Relaxed structures from a DFT study of these cases:
- a 2-atom W cluster on Si(100)-(2×1), with one NH2 and one H on each dimer, and every NH2 on the same side of the row
- a single W adatom on Si(100)-(2×1), with one NH2 and one H on each dimer, and every NH2 on the same side of the row
- a 3-atom W cluster on Si(100)-(2×1), with one NH2 and one H on each dimer, and every NH2 on the same side of the row

They can include metastable forms and reference structures, such as a clean host or a free molecule. Learned potentials proposed many of the starting structures, and made any amorphous part.

A slab (H28N4Si56W), relaxed in r2SCAN+rVV10 with the first 32 atoms held:
89
Lattice="10.8715 0 0 0 10.8715 0 0 0 29.7" pbc="T T F"
H 0.806 0.806 2.006
H 6.239 0.804 2
H 1.912 1.912 2.006
H 7.35 1.914 2
H 3.524 3.524 2.006
H 8.957 3.522 2
H 4.63 4.63 2.006
H 10.068 4.632 2
H 0.804 6.239 2
H 6.242 6.242 2.006
H 7.348 7.348 2.006
H 1.914 7.35 2
H 3.522 8.957 2
H 8.959 8.959 2.006
H 4.632 10.068 2
H 10.066 10.066 2.006
Si 0 0 2.928
Si 5.436 0 2.928
Si 2.718 2.718 2.928
Si 8.154 2.718 2.928
Si 0 5.436 2.928
Si 5.436 5.436 2.928
Si 2.718 8.154 2.928
Si 8.154 8.154 2.928
Si 4.077 1.359 4.287
Si 9.513 1.359 4.287
Si 1.359 4.077 4.287
Si 6.795 4.077 4.287
Si 4.077 6.795 4.287
Si 9.513 6.795 4.287
Si 1.359 9.513 4.287
Si 6.795 9.513 4.287
Si 8.146 0.001 5.625
Si 10.86 2.73 5.643
Si 2.717 5.445 5.625
Si 8.159 5.431 5.631
Si 5.451 2.695 5.651
Si 0.023 8.141 5.652
Si 5.411 8.179 5.652
Si 2.732 10.856 5.661
Si 1.35 1.365 6.945
Si 4.057 4.067 6.93
Si 6.792 6.797 6.922
Si 9.524 9.535 6.932
Si 6.785 1.302 7.042
Si 9.502 4.085 7.005
Si 1.416 6.808 7.043
Si 4.074 9.515 7.094
Si 5.441 5.417 8.226
Si 8.174 8.147 8.224
Si 10.838 0.051 8.285
Si 2.673 2.746 8.276
Si 8.12 2.679 8.388
Si 0.037 5.469 8.383
Si 2.732 8.158 8.511
Si 5.434 10.857 8.508
Si 6.672 4.023 9.64
Si 9.567 6.916 9.64
Si 3.987 1.441 9.735
Si 4.183 6.7 9.735
Si 6.891 9.405 9.731
Si 1.278 9.608 9.737
Si 9.531 1.319 9.81
Si 1.405 4.06 9.789
W 9.422 4.167 9.916
Si 7.791 5.8 10.73
Si 2.182 0.542 10.928
Si 4.911 3.214 10.972
Si 3.23 4.965 11.011
Si 6.008 7.583 10.966
Si 10.378 8.677 10.972
Si 8.623 10.351 11.014
Si 0.449 2.289 11.059
H 9.7 3.903 11.587
H 2.545 0.175 12.338
H 5.306 2.836 12.366
H 10.754 8.283 12.367
N 2.959 5.512 12.644
N 5.575 8.024 12.57
N 8.061 10.586 12.649
H 7.231 0.288 12.745
H 2.434 6.375 12.727
N 0.383 2.46 12.774
H 5.064 7.356 13.133
H 6.243 8.551 13.117
H 10.535 3 13.228
H 8.749 0.032 13.32
H 2.547 4.828 13.268
H 0.818 1.776 13.372

A slab (H28N4Si56W), relaxed in r2SCAN+rVV10 with the first 32 atoms held:
89
Lattice="10.8715 0 0 0 10.8715 0 0 0 29.7" pbc="T T F"
H 0.806 0.806 2.006
H 6.239 0.804 2
H 1.912 1.912 2.006
H 7.35 1.914 2
H 3.524 3.524 2.006
H 8.957 3.522 2
H 4.63 4.63 2.006
H 10.068 4.632 2
H 0.804 6.239 2
H 6.242 6.242 2.006
H 7.348 7.348 2.006
H 1.914 7.35 2
H 3.522 8.957 2
H 8.959 8.959 2.006
H 4.632 10.068 2
H 10.066 10.066 2.006
Si 0 0 2.928
Si 5.436 0 2.928
Si 2.718 2.718 2.928
Si 8.154 2.718 2.928
Si 0 5.436 2.928
Si 5.436 5.436 2.928
Si 2.718 8.154 2.928
Si 8.154 8.154 2.928
Si 4.077 1.359 4.287
Si 9.513 1.359 4.287
Si 1.359 4.077 4.287
Si 6.795 4.077 4.287
Si 4.077 6.795 4.287
Si 9.513 6.795 4.287
Si 1.359 9.513 4.287
Si 6.795 9.513 4.287
Si 8.135 0.021 5.648
Si 5.444 2.712 5.632
Si 10.867 2.732 5.643
Si 8.173 5.423 5.632
Si 5.421 8.159 5.642
Si 2.726 10.854 5.634
Si 2.698 5.456 5.663
Si 0.024 8.132 5.65
Si 1.373 1.359 6.939
Si 4.086 4.073 6.944
Si 6.797 6.777 6.932
Si 9.519 9.519 6.926
Si 6.78 1.38 7.02
Si 9.55 4.116 7.049
Si 4.027 9.471 7.048
Si 1.351 6.795 7.103
Si 8.163 8.148 8.229
Si 10.865 0.012 8.253
Si 2.759 2.684 8.267
Si 5.472 5.4 8.272
Si 5.371 10.862 8.342
Si 8.169 2.791 8.376
Si 0.014 5.44 8.533
Si 2.702 8.133 8.53
Si 6.784 9.421 9.624
Si 4.013 1.336 9.747
Si 9.614 1.396 9.689
W 6.829 1.32 9.808
Si 1.493 3.998 9.75
Si 6.815 4.152 9.762
Si 4.176 6.691 9.753
Si 9.42 6.892 9.777
Si 1.254 9.598 9.774
Si 8.527 10.498 10.775
Si 2.199 0.502 10.996
Si 0.533 2.26 11.004
Si 5.101 3.043 10.978
Si 3.365 4.83 10.957
Si 7.631 5.98 11.013
Si 5.92 7.701 10.984
Si 10.269 8.749 10.969
N 7.508 0.574 11.926
H 2.534 0.115 12.408
H 8.022 5.654 12.424
H 10.555 8.465 12.411
H 6.818 0.06 12.466
H 7.941 1.283 12.506
H 5.275 2.857 12.46
N 0.251 2.766 12.648
N 3.107 5.251 12.631
N 5.572 8.289 12.596
H 4.799 8.942 12.651
H 10.56 3.592 12.799
H 2.714 6.165 12.809
H 2.618 4.563 13.19
H 0.032 2.065 13.341
H 5.432 7.572 13.297

A slab (H28N4Si56W, net moment 2 μB), relaxed in r2SCAN+rVV10 with the first 32 atoms held:
89
Lattice="10.8715 0 0 0 10.8715 0 0 0 29.7" pbc="T T F"
H 0.806 0.806 2.006
H 6.239 0.804 2
H 1.912 1.912 2.006
H 7.35 1.914 2
H 3.524 3.524 2.006
H 8.957 3.522 2
H 4.63 4.63 2.006
H 10.068 4.632 2
H 0.804 6.239 2
H 6.242 6.242 2.006
H 7.348 7.348 2.006
H 1.914 7.35 2
H 3.522 8.957 2
H 8.959 8.959 2.006
H 4.632 10.068 2
H 10.066 10.066 2.006
Si 0 0 2.928
Si 5.436 0 2.928
Si 2.718 2.718 2.928
Si 8.154 2.718 2.928
Si 0 5.436 2.928
Si 5.436 5.436 2.928
Si 2.718 8.154 2.928
Si 8.154 8.154 2.928
Si 4.077 1.359 4.287
Si 9.513 1.359 4.287
Si 1.359 4.077 4.287
Si 6.795 4.077 4.287
Si 4.077 6.795 4.287
Si 9.513 6.795 4.287
Si 1.359 9.513 4.287
Si 6.795 9.513 4.287
Si 8.137 0.022 5.646
Si 5.462 2.698 5.644
Si 10.843 2.739 5.637
Si 8.167 5.415 5.647
Si 2.698 5.464 5.637
Si 0.025 8.137 5.645
Si 5.414 8.17 5.648
Si 2.741 10.843 5.643
Si 1.346 1.351 6.905
Si 4.086 4.096 6.911
Si 6.784 6.784 6.942
Si 9.524 9.52 6.934
Si 6.799 1.356 7.081
Si 9.508 4.074 7.073
Si 1.366 6.799 7.074
Si 4.079 9.505 7.084
Si 2.719 2.718 8.176
Si 8.161 8.15 8.234
Si 5.431 5.422 8.291
Si 0.021 10.87 8.273
Si 8.168 2.706 8.483
Si 10.866 5.443 8.455
Si 2.736 8.131 8.489
Si 5.451 10.856 8.475
Si 3.996 1.442 9.647
Si 1.436 4.004 9.664
Si 9.445 6.865 9.722
Si 6.895 9.444 9.724
Si 1.314 9.554 9.745
Si 9.591 1.292 9.764
Si 6.744 4.117 9.756
Si 4.158 6.735 9.799
Si 0.661 2.127 10.844
Si 3.307 4.78 10.849
Si 2.319 0.421 10.97
Si 5.003 3.115 10.993
Si 7.663 5.93 10.953
Si 5.989 7.675 10.996
Si 10.372 8.648 10.955
Si 8.676 10.372 10.995
W 3.121 2.283 12.425
H 8.058 5.575 12.355
H 10.737 8.252 12.353
N 0.806 2.478 12.617
N 2.895 4.603 12.609
N 5.767 8.229 12.633
N 8.346 10.856 12.635
H 7.788 0.825 12.738
H 5.219 9.069 12.77
H 2.008 4.975 12.933
H 4.252 1.13 12.964
H 0.429 3.351 12.969
H 0.457 1.734 13.213
H 7.937 10.134 13.217
H 3.611 4.912 13.257
H 5.542 7.555 13.351
H 3.035 2.389 14.129

A slab (H28N4Si56W), relaxed in PBEsol with the first 32 atoms held:
89
Lattice="10.8715 0 0 0 10.8715 0 0 0 29.7" pbc="T T F"
H 0.806 0.806 2.006
H 6.239 0.804 2
H 1.912 1.912 2.006
H 7.35 1.914 2
H 3.524 3.524 2.006
H 8.957 3.522 2
H 4.63 4.63 2.006
H 10.068 4.632 2
H 0.804 6.239 2
H 6.242 6.242 2.006
H 7.348 7.348 2.006
H 1.914 7.35 2
H 3.522 8.957 2
H 8.959 8.959 2.006
H 4.632 10.068 2
H 10.066 10.066 2.006
Si 0 0 2.928
Si 5.436 0 2.928
Si 2.718 2.718 2.928
Si 8.154 2.718 2.928
Si 0 5.436 2.928
Si 5.436 5.436 2.928
Si 2.718 8.154 2.928
Si 8.154 8.154 2.928
Si 4.077 1.359 4.287
Si 9.513 1.359 4.287
Si 1.359 4.077 4.287
Si 6.795 4.077 4.287
Si 4.077 6.795 4.287
Si 9.513 6.795 4.287
Si 1.359 9.513 4.287
Si 6.795 9.513 4.287
Si 8.134 0.022 5.644
Si 5.444 2.713 5.628
Si 10.869 2.73 5.638
Si 8.171 5.425 5.627
Si 0.025 8.132 5.649
Si 5.422 8.158 5.638
Si 2.724 10.854 5.629
Si 2.697 5.456 5.661
Si 1.373 1.358 6.934
Si 4.086 4.073 6.938
Si 6.795 6.776 6.927
Si 9.519 9.522 6.92
Si 6.783 1.382 7.013
Si 9.557 4.123 7.035
Si 4.018 9.462 7.035
Si 1.351 6.794 7.097
Si 10.858 0.021 8.249
Si 8.161 8.15 8.218
Si 2.77 2.675 8.258
Si 8.174 2.798 8.349
Si 5.477 5.393 8.268
Si 5.365 10.859 8.306
Si 0.016 5.438 8.525
Si 2.701 8.128 8.525
Si 6.769 9.429 9.598
Si 4.027 1.326 9.733
Si 9.609 1.419 9.678
Si 1.503 3.995 9.731
Si 6.825 4.141 9.748
Si 4.181 6.688 9.744
W 6.83 1.316 9.788
Si 9.416 6.889 9.758
Si 1.254 9.602 9.755
Si 8.532 10.494 10.733
Si 3.386 4.808 10.933
Si 10.258 8.758 10.932
Si 2.202 0.501 10.974
Si 0.549 2.26 10.991
Si 5.114 3.03 10.962
Si 7.627 5.983 10.992
Si 5.925 7.703 10.967
N 7.48 0.579 11.867
H 6.782 0.05 12.402
H 2.529 0.108 12.399
H 8.024 5.666 12.416
H 10.518 8.5 12.397
H 7.911 1.294 12.461
H 5.28 2.855 12.458
N 0.293 2.767 12.644
N 3.125 5.2 12.619
N 5.583 8.293 12.586
H 4.787 8.935 12.641
H 10.598 3.601 12.802
H 2.736 6.124 12.809
H 2.608 4.498 13.155
H 0.079 2.056 13.343
H 5.457 7.564 13.293

A slab (H28N4Si56W), relaxed in rev-vdW-DF2 with the first 32 atoms held:
89
Lattice="10.8715 0 0 0 10.8715 0 0 0 29.7" pbc="T T F"
H 0.806 0.806 2.006
H 6.239 0.804 2
H 1.912 1.912 2.006
H 7.35 1.914 2
H 3.524 3.524 2.006
H 8.957 3.522 2
H 4.63 4.63 2.006
H 10.068 4.632 2
H 0.804 6.239 2
H 6.242 6.242 2.006
H 7.348 7.348 2.006
H 1.914 7.35 2
H 3.522 8.957 2
H 8.959 8.959 2.006
H 4.632 10.068 2
H 10.066 10.066 2.006
Si 0 0 2.928
Si 5.436 0 2.928
Si 2.718 2.718 2.928
Si 8.154 2.718 2.928
Si 0 5.436 2.928
Si 5.436 5.436 2.928
Si 2.718 8.154 2.928
Si 8.154 8.154 2.928
Si 4.077 1.359 4.287
Si 9.513 1.359 4.287
Si 1.359 4.077 4.287
Si 6.795 4.077 4.287
Si 4.077 6.795 4.287
Si 9.513 6.795 4.287
Si 1.359 9.513 4.287
Si 6.795 9.513 4.287
Si 5.441 2.715 5.642
Si 8.171 5.425 5.641
Si 2.724 10.855 5.643
Si 8.136 0.02 5.66
Si 10.869 2.729 5.651
Si 2.698 5.456 5.674
Si 0.024 8.133 5.662
Si 5.423 8.157 5.651
Si 9.52 9.519 6.949
Si 1.373 1.359 6.96
Si 6.778 1.382 7.036
Si 4.085 4.074 6.967
Si 6.796 6.777 6.953
Si 9.553 4.118 7.06
Si 1.351 6.794 7.122
Si 4.024 9.466 7.059
Si 10.865 0.015 8.285
Si 2.76 2.683 8.297
Si 5.475 5.398 8.303
Si 8.164 8.147 8.26
Si 8.174 2.796 8.396
Si 5.367 10.857 8.361
Si 0.013 5.437 8.56
Si 2.703 8.133 8.557
Si 9.616 1.407 9.729
Si 6.78 9.423 9.66
Si 4.016 1.33 9.778
W 6.824 1.329 9.849
Si 1.494 3.999 9.788
Si 6.824 4.151 9.797
Si 4.178 6.694 9.791
Si 9.419 6.886 9.816
Si 1.261 9.601 9.811
Si 8.535 10.495 10.817
Si 2.209 0.498 11.049
Si 5.111 3.034 11.028
Si 3.371 4.827 10.999
Si 5.92 7.705 11.034
Si 10.28 8.739 11.013
Si 0.538 2.261 11.056
Si 7.633 5.976 11.068
N 7.495 0.591 11.958
H 2.555 0.096 12.465
H 6.802 0.073 12.507
H 7.934 1.306 12.545
H 5.28 2.853 12.522
H 8.038 5.641 12.484
H 10.566 8.456 12.467
N 0.253 2.781 12.708
N 3.109 5.254 12.683
N 5.565 8.311 12.651
H 4.785 8.972 12.699
H 10.562 3.62 12.855
H 2.718 6.179 12.862
H 2.611 4.562 13.247
H 0.027 2.079 13.412
H 5.421 7.593 13.365

A slab (H28N4Si56W2), relaxed in r2SCAN+rVV10 with the first 32 atoms held:
90
Lattice="10.8715 0 0 0 10.8715 0 0 0 29.7" pbc="T T F"
H 0.806 0.806 2.006
H 6.239 0.804 2
H 1.912 1.912 2.006
H 7.35 1.914 2
H 3.524 3.524 2.006
H 8.957 3.522 2
H 4.63 4.63 2.006
H 10.068 4.632 2
H 0.804 6.239 2
H 6.242 6.242 2.006
H 7.348 7.348 2.006
H 1.914 7.35 2
H 3.522 8.957 2
H 8.959 8.959 2.006
H 4.632 10.068 2
H 10.066 10.066 2.006
Si 0 0 2.928
Si 5.436 0 2.928
Si 2.718 2.718 2.928
Si 8.154 2.718 2.928
Si 0 5.436 2.928
Si 5.436 5.436 2.928
Si 2.718 8.154 2.928
Si 8.154 8.154 2.928
Si 4.077 1.359 4.287
Si 9.513 1.359 4.287
Si 1.359 4.077 4.287
Si 6.795 4.077 4.287
Si 4.077 6.795 4.287
Si 9.513 6.795 4.287
Si 1.359 9.513 4.287
Si 6.795 9.513 4.287
Si 8.127 0.021 5.649
Si 10.84 2.748 5.645
Si 8.173 5.406 5.649
Si 0.029 8.134 5.649
Si 5.413 8.168 5.645
Si 2.734 10.851 5.625
Si 5.472 2.69 5.653
Si 2.706 5.462 5.653
Si 1.36 1.362 6.893
Si 4.098 4.086 6.919
Si 6.799 6.79 6.926
Si 9.523 9.52 6.918
Si 6.809 1.358 7.103
Si 9.49 4.061 7.1
Si 1.355 6.787 7.102
Si 4.056 9.511 7.054
Si 10.847 0.051 8.22
Si 2.76 2.675 8.193
Si 8.216 8.104 8.23
Si 5.426 5.46 8.262
Si 0.009 5.403 8.48
Si 2.606 8.254 8.479
Si 5.434 10.836 8.454
Si 8.153 2.709 8.556
Si 3.953 1.335 9.7
Si 1.427 3.907 9.658
Si 6.886 9.381 9.661
Si 9.596 1.262 9.81
Si 6.686 4.153 9.792
Si 4.18 6.638 9.85
Si 9.478 6.825 9.765
Si 1.016 9.628 9.797
W 3.185 8.797 10.812
Si 3.193 4.813 10.887
Si 5.993 7.598 10.921
Si 0.62 2.144 11.024
Si 4.892 3.099 10.966
Si 7.732 5.895 11.034
Si 8.575 10.327 11.017
Si 2.287 0.352 11.071
Si 10.233 8.615 11.133
W 1.546 7.57 11.87
N 5.035 8.512 12.175
H 5.263 2.73 12.372
N 2.335 5.493 12.359
H 8.155 5.482 12.412
H 5.515 9.338 12.53
N 0.316 2.827 12.628
N 7.911 10.712 12.595
H 7.428 0.728 12.67
H 10.295 3.297 12.734
H 1.619 4.815 12.652
H 1.08 8.857 12.843
H 4.674 7.996 12.971
H 2.932 5.64 13.166
H 2.389 7.798 13.322
H 0.427 2.176 13.395
H 8.535 10.606 13.384

A slab (H28N4Si56W2), relaxed in r2SCAN+rVV10 with the first 32 atoms held:
90
Lattice="10.8715 0 0 0 10.8715 0 0 0 29.7" pbc="T T F"
H 0.806 0.806 2.006
H 6.239 0.804 2
H 1.912 1.912 2.006
H 7.35 1.914 2
H 3.524 3.524 2.006
H 8.957 3.522 2
H 4.63 4.63 2.006
H 10.068 4.632 2
H 0.804 6.239 2
H 6.242 6.242 2.006
H 7.348 7.348 2.006
H 1.914 7.35 2
H 3.522 8.957 2
H 8.959 8.959 2.006
H 4.632 10.068 2
H 10.066 10.066 2.006
Si 0 0 2.928
Si 5.436 0 2.928
Si 2.718 2.718 2.928
Si 8.154 2.718 2.928
Si 0 5.436 2.928
Si 5.436 5.436 2.928
Si 2.718 8.154 2.928
Si 8.154 8.154 2.928
Si 4.077 1.359 4.287
Si 9.513 1.359 4.287
Si 1.359 4.077 4.287
Si 6.795 4.077 4.287
Si 4.077 6.795 4.287
Si 9.513 6.795 4.287
Si 1.359 9.513 4.287
Si 6.795 9.513 4.287
Si 2.727 0.005 5.637
Si 8.159 0.01 5.634
Si 5.445 2.699 5.629
Si 8.175 5.41 5.635
Si 0.027 8.127 5.637
Si 5.407 8.179 5.648
Si 10.844 2.743 5.672
Si 2.695 5.452 5.671
Si 6.795 6.779 6.909
Si 9.547 9.508 6.933
Si 1.379 1.38 6.959
Si 6.798 1.351 7.007
Si 4.052 4.027 6.951
Si 9.483 4.088 7.104
Si 1.341 6.81 7.097
Si 4.061 9.545 7.055
Si 5.437 5.392 8.211
Si 8.197 8.105 8.213
Si 0.061 10.851 8.264
Si 2.709 2.707 8.366
Si 5.489 10.845 8.381
Si 8.077 2.706 8.468
Si 10.846 5.448 8.508
Si 2.689 8.237 8.466
Si 9.566 1.282 9.633
Si 4.107 6.737 9.57
Si 6.854 9.31 9.672
Si 1.374 4.043 9.789
Si 6.625 4.106 9.792
Si 9.416 6.85 9.779
Si 1.324 9.639 9.865
Si 3.765 1.604 10.165
W 5.842 0.506 10.732
Si 5.865 7.569 10.85
Si 8.632 10.355 10.821
Si 0.321 2.287 11.013
Si 3.114 5.167 10.971
Si 7.596 5.883 10.979
Si 10.372 8.648 10.999
Si 4.781 3.46 11.176
Si 1.928 0.557 11.439
W 4.072 10.186 11.536
N 7.677 0.333 12.127
N 4.951 8.237 12.277
H 7.971 5.526 12.389
H 10.692 8.289 12.42
H 8.15 1.159 12.491
N 10.441 2.697 12.548
N 2.745 5.958 12.51
H 1.911 6.536 12.504
H 5.19 3.357 12.615
H 9.922 3.568 12.564
H 4.236 7.549 12.558
H 7.367 10.647 12.917
H 5.5 8.451 13.102
H 4.61 10.594 13.1
H 2.692 5.345 13.315
H 0.157 2.649 13.369

A slab (H28N4Si56W2), relaxed in r2SCAN+rVV10 with the first 32 atoms held:
90
Lattice="10.8715 0 0 0 10.8715 0 0 0 29.7" pbc="T T F"
H 0.806 0.806 2.006
H 6.239 0.804 2
H 1.912 1.912 2.006
H 7.35 1.914 2
H 3.524 3.524 2.006
H 8.957 3.522 2
H 4.63 4.63 2.006
H 10.068 4.632 2
H 0.804 6.239 2
H 6.242 6.242 2.006
H 7.348 7.348 2.006
H 1.914 7.35 2
H 3.522 8.957 2
H 8.959 8.959 2.006
H 4.632 10.068 2
H 10.066 10.066 2.006
Si 0 0 2.928
Si 5.436 0 2.928
Si 2.718 2.718 2.928
Si 8.154 2.718 2.928
Si 0 5.436 2.928
Si 5.436 5.436 2.928
Si 2.718 8.154 2.928
Si 8.154 8.154 2.928
Si 4.077 1.359 4.287
Si 9.513 1.359 4.287
Si 1.359 4.077 4.287
Si 6.795 4.077 4.287
Si 4.077 6.795 4.287
Si 9.513 6.795 4.287
Si 1.359 9.513 4.287
Si 6.795 9.513 4.287
Si 8.126 0.025 5.648
Si 5.471 2.693 5.648
Si 10.842 2.743 5.648
Si 8.175 5.405 5.646
Si 0.026 8.137 5.645
Si 5.416 8.167 5.64
Si 2.734 10.85 5.624
Si 2.701 5.466 5.651
Si 1.357 1.349 6.904
Si 4.097 4.087 6.915
Si 6.798 6.786 6.923
Si 9.52 9.523 6.916
Si 4.064 9.512 7.048
Si 6.808 1.365 7.105
Si 9.491 4.061 7.099
Si 1.348 6.794 7.103
Si 10.85 0.029 8.241
Si 2.766 2.67 8.182
Si 8.211 8.108 8.217
Si 5.424 5.459 8.259
Si 0.006 5.409 8.477
Si 2.627 8.248 8.467
Si 5.431 10.843 8.454
Si 8.153 2.714 8.553
Si 1.446 3.917 9.633
Si 6.902 9.396 9.646
Si 3.947 1.342 9.707
Si 9.613 1.276 9.816
Si 6.683 4.157 9.787
Si 9.472 6.843 9.757
Si 4.196 6.648 9.864
Si 1.022 9.661 9.873
W 3.175 8.8 10.787
Si 3.195 4.824 10.886
Si 6.009 7.628 10.919
Si 0.63 2.179 11.022
Si 4.891 3.109 10.963
Si 7.723 5.907 11.028
Si 8.576 10.347 11.011
Si 2.281 0.395 11.105
Si 10.203 8.615 11.162
W 1.528 7.576 11.84
N 5.038 8.548 12.161
N 2.294 5.49 12.339
H 5.273 2.735 12.366
H 8.161 5.485 12.399
H 5.516 9.376 12.514
H 7.4 0.751 12.64
N 0.287 2.914 12.598
H 1.571 4.804 12.601
N 7.877 10.73 12.577
H 10.257 3.374 12.665
H 1.077 8.857 12.824
H 4.678 8.032 12.958
H 2.868 5.626 13.164
H 2.371 7.789 13.292
H 0.382 2.289 13.389
H 8.488 10.627 13.377

A slab (H28N4Si56W2), relaxed in PBEsol with the first 32 atoms held:
90
Lattice="10.8715 0 0 0 10.8715 0 0 0 29.7" pbc="T T F"
H 0.806 0.806 2.006
H 6.239 0.804 2
H 1.912 1.912 2.006
H 7.35 1.914 2
H 3.524 3.524 2.006
H 8.957 3.522 2
H 4.63 4.63 2.006
H 10.068 4.632 2
H 0.804 6.239 2
H 6.242 6.242 2.006
H 7.348 7.348 2.006
H 1.914 7.35 2
H 3.522 8.957 2
H 8.959 8.959 2.006
H 4.632 10.068 2
H 10.066 10.066 2.006
Si 0 0 2.928
Si 5.436 0 2.928
Si 2.718 2.718 2.928
Si 8.154 2.718 2.928
Si 0 5.436 2.928
Si 5.436 5.436 2.928
Si 2.718 8.154 2.928
Si 8.154 8.154 2.928
Si 4.077 1.359 4.287
Si 9.513 1.359 4.287
Si 1.359 4.077 4.287
Si 6.795 4.077 4.287
Si 4.077 6.795 4.287
Si 9.513 6.795 4.287
Si 1.359 9.513 4.287
Si 6.795 9.513 4.287
Si 8.122 0.028 5.646
Si 5.475 2.691 5.643
Si 10.841 2.741 5.647
Si 8.176 5.4 5.639
Si 2.698 5.468 5.649
Si 0.027 8.139 5.643
Si 5.42 8.166 5.633
Si 2.734 10.847 5.618
Si 1.356 1.343 6.9
Si 4.101 4.088 6.903
Si 6.806 6.787 6.915
Si 9.521 9.527 6.911
Si 4.068 9.511 7.031
Si 6.808 1.37 7.104
Si 9.482 4.054 7.093
Si 1.346 6.798 7.101
Si 10.842 0.031 8.247
Si 2.776 2.66 8.165
Si 5.421 5.469 8.243
Si 8.226 8.102 8.211
Si 2.632 8.258 8.45
Si 5.425 10.847 8.437
Si 10.866 5.408 8.459
Si 8.15 2.716 8.556
Si 1.433 3.907 9.588
Si 6.895 9.396 9.611
Si 3.94 1.331 9.701
Si 9.609 1.276 9.828
Si 6.668 4.165 9.773
Si 4.148 6.66 9.81
Si 9.478 6.835 9.761
Si 1.01 9.654 9.88
Si 3.167 4.83 10.838
W 3.194 8.839 10.761
Si 4.864 3.124 10.935
Si 5.975 7.635 10.863
Si 0.642 2.188 11.005
Si 7.694 5.924 11.005
Si 8.561 10.334 10.992
Si 2.269 0.395 11.1
Si 10.184 8.605 11.189
W 1.524 7.571 11.75
N 5.013 8.576 12.114
N 2.243 5.5 12.283
H 5.237 2.772 12.358
H 8.1 5.519 12.404
H 1.51 4.792 12.524
H 5.525 9.401 12.462
H 7.374 0.735 12.63
N 0.329 2.986 12.571
H 10.278 3.43 12.639
N 7.829 10.692 12.559
H 1.079 8.851 12.749
H 4.64 8.061 12.919
H 2.809 5.629 13.127
H 2.345 7.77 13.225
H 0.45 2.38 13.386
H 8.434 10.559 13.372

A slab (H28N4Si56W2), relaxed in rev-vdW-DF2 with the first 32 atoms held:
90
Lattice="10.8715 0 0 0 10.8715 0 0 0 29.7" pbc="T T F"
H 0.806 0.806 2.006
H 6.239 0.804 2
H 1.912 1.912 2.006
H 7.35 1.914 2
H 3.524 3.524 2.006
H 8.957 3.522 2
H 4.63 4.63 2.006
H 10.068 4.632 2
H 0.804 6.239 2
H 6.242 6.242 2.006
H 7.348 7.348 2.006
H 1.914 7.35 2
H 3.522 8.957 2
H 8.959 8.959 2.006
H 4.632 10.068 2
H 10.066 10.066 2.006
Si 0 0 2.928
Si 5.436 0 2.928
Si 2.718 2.718 2.928
Si 8.154 2.718 2.928
Si 0 5.436 2.928
Si 5.436 5.436 2.928
Si 2.718 8.154 2.928
Si 8.154 8.154 2.928
Si 4.077 1.359 4.287
Si 9.513 1.359 4.287
Si 1.359 4.077 4.287
Si 6.795 4.077 4.287
Si 4.077 6.795 4.287
Si 9.513 6.795 4.287
Si 1.359 9.513 4.287
Si 6.795 9.513 4.287
Si 2.734 10.849 5.633
Si 8.125 0.024 5.658
Si 5.471 2.692 5.657
Si 10.843 2.743 5.657
Si 8.175 5.405 5.654
Si 2.701 5.466 5.662
Si 0.026 8.138 5.656
Si 5.417 8.166 5.651
Si 1.359 1.35 6.923
Si 4.098 4.086 6.935
Si 6.804 6.788 6.944
Si 9.521 9.524 6.937
Si 6.804 1.362 7.123
Si 9.491 4.062 7.114
Si 1.35 6.796 7.122
Si 4.059 9.508 7.065
Si 2.767 2.668 8.211
Si 10.845 0.036 8.269
Si 5.428 5.46 8.283
Si 8.221 8.106 8.252
Si 0.007 5.41 8.501
Si 2.623 8.25 8.5
Si 5.423 10.839 8.477
Si 8.151 2.716 8.571
Si 3.94 1.331 9.745
Si 1.444 3.918 9.666
Si 6.893 9.392 9.675
Si 6.686 4.155 9.819
Si 9.489 6.844 9.805
Si 9.605 1.285 9.852
Si 4.193 6.647 9.892
Si 1.007 9.674 9.924
W 3.177 8.806 10.834
Si 3.199 4.82 10.923
Si 4.897 3.098 11.002
Si 6.013 7.616 10.959
Si 8.554 10.363 11.043
Si 0.619 2.19 11.066
Si 7.738 5.895 11.075
Si 2.276 0.401 11.175
Si 10.188 8.629 11.237
W 1.521 7.578 11.897
N 5.034 8.555 12.205
H 5.287 2.72 12.413
N 2.296 5.489 12.389
H 8.175 5.457 12.453
N 0.271 2.947 12.647
H 5.526 9.389 12.554
N 7.833 10.743 12.616
H 7.358 0.775 12.679
H 10.23 3.41 12.711
H 1.565 4.797 12.655
H 1.092 8.886 12.881
H 4.678 8.039 13.016
H 2.881 5.621 13.22
H 0.367 2.321 13.45
H 2.38 7.77 13.36
H 8.441 10.63 13.428
